Relaxed crystal structures

MgTiFeRu2Rh3B2 (P2/m), relaxed in r2SCAN:
{"group": "P2/m", "cell": {"a": 9.17, "b": 2.947, "c": 9.289, "beta": 90.43}, "sites": [["Ti", "2m", 0.176, 0, 0.3187], ["Mg", "2m", 0.3246, 0, 0.822], ["Fe", "1a", 0, 0, 0], ["Fe", "1g", 0.5, 0, 0.5], ["Ru", "2n", 0.0594, 0.5, 0.783], ["Ru", "2n", 0.417, 0.5, 0.289], ["Rh", "1f", 0, 0.5, 0.5], ["Rh", "1e", 0.5, 0.5, 0], ["Rh", "2n", 0.2135, 0.5, 0.0729], ["Rh", "2n", 0.2821, 0.5, 0.5668], ["B", "2m", 0.1239, 0, 0.6328], ["B", "2m", 0.3789, 0, 0.1288]]}

TiMo6Ru (P4/mmm), relaxed in r2SCAN:
{"group": "P4/mmm", "cell": {"a": 3.132, "c": 12.63}, "sites": [["Mo", "2g", 0, 0, 0.1303], ["Mo", "2g", 0, 0, 0.375], ["Ti", "1c", 0.5, 0.5, 0], ["Ru", "1d", 0.5, 0.5, 0.5], ["Mo", "2h", 0.5, 0.5, 0.2512]]}
